Relaxed surfaces of Mg5Pt4Pd2Tl (P4/mmm)

Miller indices refer to the conventional cell with roughly a = 3.0 Å, c = 21.3 Å. A slab's termination, or an adsorbate's site, needn't be the most stable one. Unless it was free, the lattice is the bulk crystal's, which may come from another functional.

A (001) slab (10 Mg, 4 Pd, 8 Pt and 2 Tl atoms), relaxed in RPBE:
24
Lattice="4.34 0 0 0 4.34 0 0 0 36.12" pbc="T T F"
Tl 0 0 7.405
Pd 2.17 0 9.352
Pd 0 2.17 9.352
Mg 0 0 11.099
Mg 2.17 2.17 11.05
Pt 2.17 0 12.819
Pt 0 2.17 12.819
Mg 0 0 14.575
Mg 2.17 2.17 14.569
Pt 2.17 0 16.32
Pt 0 2.17 16.32
Mg 0 0 18.061
Mg 2.17 2.17 18.059
Pt 2.17 0 19.8
Pt 0 2.17 19.8
Mg 2.17 2.17 21.545
Mg 0 0 21.551
Pt 2.17 0 23.301
Pt 0 2.17 23.301
Mg 2.17 2.17 25.021
Mg 0 0 25.07
Pd 2.17 0 26.768
Pd 0 2.17 26.768
Tl 2.17 2.17 28.715

A (001) slab with H added as an adsorbate (1 H, 20 Mg, 8 Pd, 16 Pt and 4 Tl atoms), relaxed in RPBE with the first 42 atoms held:
49
Lattice="4.34 4.34 0 -4.34 4.34 0 0 0 36.12" pbc="T T F"
Tl 0 0 6.155
Tl 0 4.34 6.155
Pd 0 2.17 8.102
Pd -2.17 4.34 8.102
Pd 2.17 4.34 8.102
Pd 0 6.51 8.102
Mg 0 0 9.849
Mg -2.17 2.17 9.8
Mg 2.17 2.17 9.8
Mg 0 4.34 9.849
Pt 0 2.17 11.569
Pt -2.17 4.34 11.569
Pt 2.17 4.34 11.569
Pt 0 6.51 11.569
Mg 0 0 13.325
Mg -2.17 2.17 13.319
Mg 2.17 2.17 13.319
Mg 0 4.34 13.325
Pt 0 2.17 15.07
Pt -2.17 4.34 15.07
Pt 2.17 4.34 15.07
Pt 0 6.51 15.07
Mg 0 0 16.811
Mg -2.17 2.17 16.809
Mg 2.17 2.17 16.809
Mg 0 4.34 16.811
Pt 0 2.17 18.55
Pt -2.17 4.34 18.55
Pt 2.17 4.34 18.55
Pt 0 6.51 18.55
Mg 0 0 20.301
Mg -2.17 2.17 20.295
Mg 2.17 2.17 20.295
Mg 0 4.34 20.301
Pt 0 2.17 22.051
Pt -2.17 4.34 22.051
Pt 2.17 4.34 22.051
Pt 0 6.51 22.051
Mg 0 0 23.82
Mg -2.17 2.17 23.771
Mg 2.17 2.17 23.771
Mg 0 4.34 23.82
Pd 2.141 4.344 25.542
Pd 0.004 6.481 25.542
Pd -0.018 2.173 25.612
Pd -2.167 4.322 25.612
H 0.488 0.488 25.914
Tl 2.248 2.248 27.586
Tl 2.128 6.468 27.572

A (001) slab with H added as an adsorbate (1 H, 20 Mg, 8 Pd, 16 Pt and 4 Tl atoms), relaxed in RPBE with the first 42 atoms held:
49
Lattice="4.34 4.34 0 -4.34 4.34 0 0 0 36.12" pbc="T T F"
Tl 0 0 6.155
Tl 0 4.34 6.155
Pd 0 2.17 8.102
Pd -2.17 4.34 8.102
Pd 2.17 4.34 8.102
Pd 0 6.51 8.102
Mg 0 0 9.849
Mg -2.17 2.17 9.8
Mg 2.17 2.17 9.8
Mg 0 4.34 9.849
Pt 0 2.17 11.569
Pt -2.17 4.34 11.569
Pt 2.17 4.34 11.569
Pt 0 6.51 11.569
Mg 0 0 13.325
Mg -2.17 2.17 13.319
Mg 2.17 2.17 13.319
Mg 0 4.34 13.325
Pt 0 2.17 15.07
Pt -2.17 4.34 15.07
Pt 2.17 4.34 15.07
Pt 0 6.51 15.07
Mg 0 0 16.811
Mg -2.17 2.17 16.809
Mg 2.17 2.17 16.809
Mg 0 4.34 16.811
Pt 0 2.17 18.55
Pt -2.17 4.34 18.55
Pt 2.17 4.34 18.55
Pt 0 6.51 18.55
Mg 0 0 20.301
Mg -2.17 2.17 20.295
Mg 2.17 2.17 20.295
Mg 0 4.34 20.301
Pt 0 2.17 22.051
Pt -2.17 4.34 22.051
Pt 2.17 4.34 22.051
Pt 0 6.51 22.051
Mg 0 0 23.82
Mg -2.17 2.17 23.771
Mg 2.17 2.17 23.771
Mg 0 4.34 23.82
Pd 0 6.465 25.543
Pd 0 2.169 25.622
Pd -2.24 4.348 25.584
Pd 2.24 4.348 25.584
H 0 0.415 25.915
Tl -2.115 6.532 27.577
Tl 2.115 6.532 27.577
